Relaxed surfaces of OLiCs (P4/nmm)

Miller indices refer to the conventional cell with roughly a = 3.6 Å, c = 7.5 Å. A slab's termination, or an adsorbate's site, needn't be the most stable one. Unless it was free, the lattice is the bulk crystal's, which may come from another functional.

A (001) slab (4 Cs, 4 Li and 4 O atoms), relaxed in r2SCAN+rVV10:
12
Lattice="3.524 0 0 0 3.524 0 0 0 29.149" pbc="T T F"
Cs 2.643 2.643 7.916
O 0.881 0.881 9.433
Li 2.643 0.881 10.425
Li 0.881 2.643 10.425
O 2.643 2.643 11.42
Cs 0.881 0.881 12.922
Cs 2.643 2.643 16.227
O 0.881 0.881 17.729
Li 2.643 0.881 18.724
Li 0.881 2.643 18.724
O 2.643 2.643 19.716
Cs 0.881 0.881 21.233

A (001) slab (6 Cs, 6 Li and 6 O atoms), relaxed in r2SCAN+rVV10 with the first 6 atoms held:
18
Lattice="3.524 0 0 0 3.524 0 0 0 37.0676" pbc="T T F"
Cs 2.643 2.643 16.109
O 0.881 0.881 17.555
Li 2.643 0.881 18.534
Li 0.881 2.643 18.534
O 2.643 2.643 19.512
Cs 0.881 0.881 20.959
Cs 2.643 2.643 7.785
O 0.881 0.881 9.3
Li 2.643 0.881 10.292
Li 0.881 2.643 10.292
O 2.643 2.643 11.287
Cs 0.881 0.881 12.789
Cs 2.643 2.643 24.278
O 0.881 0.881 25.781
Li 2.643 0.881 26.775
Li 0.881 2.643 26.775
O 2.643 2.643 27.767
Cs 0.881 0.881 29.282
